Relaxed structures: P63/mmc Tm(0001) on I4/mcm Pt3Ge(101)

7 cells of Tm(0001) on 3 of Pt3Ge(101), with [1-540] along [1-3-1]; the film is strained by +3.4% and +1.8% in the plane and −1.8% along its normal. The learned potential PET-MAD placed the film on the substrate, for up to three pairs of terminations. DFT then relaxed up to 6 Å on each side of the interface, with the rest of the substrate held and the rest of the film rigid, and the same atoms of each slab alone.

The interface (Ge18Pt54Tm35), relaxed in r2SCAN+rVV10:
107
Lattice="8.2782 4.8511 0 -8.2782 4.8511 0 0 0 40.32" pbc="T T F"
Ge -5.399 3.516 7.426
Ge 0.12 3.516 7.426
Ge 5.639 3.516 7.426
Pt -6.568 5.619 7.556
Pt -1.049 5.619 7.556
Pt 4.47 5.619 7.556
Pt -2.947 3.594 7.733
Pt 2.571 3.594 7.733
Pt -0.188 8.445 7.733
Pt -1.152 1.437 7.801
Pt -3.911 6.288 7.801
Pt 1.607 6.288 7.801
Pt 0.922 2.44 9.65
Pt -1.838 7.291 9.65
Pt 3.681 7.291 9.65
Ge -0.18 0.242 9.768
Ge -2.939 5.093 9.768
Ge 2.58 5.093 9.768
Pt -5.462 5.176 10.021
Pt 0.057 5.176 10.021
Pt 5.576 5.176 10.021
Pt -1.719 2.965 10.201
Pt 3.8 2.965 10.201
Pt 1.041 7.816 10.201
Pt -3.797 4.014 11.915
Pt 1.722 4.014 11.915
Pt -1.038 8.865 11.915
Ge -2.759 1.783 12.18
Pt 0 1.783 12.18
Ge 2.759 1.783 12.18
Pt -2.759 6.634 12.18
Ge 0 6.634 12.18
Pt 2.759 6.634 12.18
Pt -6.577 4.391 12.445
Pt -1.058 4.391 12.445
Pt 4.46 4.391 12.445
Pt -4.46 5.595 14.185
Pt 1.058 5.595 14.185
Pt 6.577 5.595 14.185
Ge -0.029 3.349 14.436
Pt 2.827 3.364 14.389
Pt 0.069 8.214 14.414
Ge -5.559 3.376 14.515
Pt -2.762 3.377 14.493
Ge 5.398 3.376 14.505
Pt 1.05 1.153 14.744
Pt 3.764 6.02 14.725
Pt -1.725 6.07 14.666
Pt -1.079 2.269 16.481
Pt -3.714 6.835 16.549
Pt 5.434 4.862 16.647
Pt 1.601 7.111 16.55
Ge -2.609 4.529 16.724
Pt -5.615 4.756 16.744
Pt -0.176 4.942 16.712
Pt 1.788 3.078 16.822
Ge -8.126 4.885 16.785
Pt -1.067 7.668 16.915
Ge 2.968 5.128 16.979
Pt -3.983 2.419 17.567
Ge 3.141 1.846 18.505
Pt 0.649 1.509 18.704
Ge -0.198 6.404 18.801
Ge 5.555 5.361 19.023
Pt -3.689 4.704 19.058
Pt -1.738 2.822 19.186
Pt 2.21 6.33 19.318
Pt 0.577 4.097 19.511
Pt -2.491 7.039 19.522
Pt -6.235 4.196 19.649
Pt -0.661 8.997 19.631
Pt 3.584 3.969 19.701
Tm -4.053 2.525 20.858
Tm -1.608 4.99 21.104
Tm -0.302 1.636 21.278
Tm -5.03 6.013 21.315
Tm 5.586 3.838 21.643
Tm 0.776 7.798 21.605
Tm 1.963 4.543 21.744
Tm -1.92 3.053 24.25
Tm -5.402 3.757 24.287
Tm -3.085 6.525 24.347
Tm 1.651 2.356 24.357
Tm 7.586 4.504 24.441
Tm 4.003 5.236 24.401
Tm 0.382 5.855 24.42
Tm -0.313 1.691 27.059
Tm -3.861 2.384 27.059
Tm 5.6 3.77 27.059
Tm 2.052 4.463 27.059
Tm -1.496 5.156 27.059
Tm -5.044 5.849 27.059
Tm 0.869 7.928 27.059
Tm 1.67 2.401 29.898
Tm -1.878 3.094 29.898
Tm -5.426 3.787 29.898
Tm 7.583 4.48 29.898
Tm 4.035 5.173 29.898
Tm 0.487 5.866 29.898
Tm -3.061 6.559 29.898
Tm -0.311 1.705 32.628
Tm -3.859 2.398 32.628
Tm 5.602 3.784 32.628
Tm 2.054 4.477 32.628
Tm -1.493 5.17 32.628
Tm -5.041 5.863 32.628
Tm 0.872 7.942 32.628

The strained slab of P63/mmc Tm(0001) alone (Tm35), relaxed in r2SCAN+rVV10:
35
Lattice="8.2782 4.8511 0 -8.2782 4.8511 0 0 0 25.6" pbc="T T F"
Tm -0.302 1.672 7.43
Tm -3.85 2.365 7.428
Tm 5.611 3.751 7.429
Tm 2.063 4.444 7.43
Tm -1.485 5.137 7.429
Tm -5.032 5.83 7.429
Tm 0.88 7.909 7.43
Tm 1.681 2.401 10.081
Tm -1.867 3.095 10.081
Tm -5.415 3.788 10.081
Tm 7.594 4.481 10.082
Tm 4.046 5.174 10.081
Tm 0.498 5.866 10.082
Tm -3.05 6.56 10.081
Tm -0.299 1.687 12.813
Tm -3.846 2.38 12.813
Tm 5.614 3.766 12.813
Tm 2.067 4.459 12.813
Tm -1.481 5.152 12.813
Tm -5.029 5.845 12.813
Tm 0.884 7.924 12.813
Tm 1.685 2.397 15.652
Tm -1.863 3.09 15.652
Tm -5.411 3.783 15.652
Tm 7.598 4.476 15.652
Tm 4.05 5.169 15.652
Tm 0.502 5.862 15.652
Tm -3.046 6.555 15.652
Tm -0.296 1.701 18.382
Tm -3.844 2.394 18.382
Tm 5.617 3.78 18.382
Tm 2.069 4.473 18.382
Tm -1.479 5.166 18.382
Tm -5.027 5.859 18.382
Tm 0.887 7.938 18.382
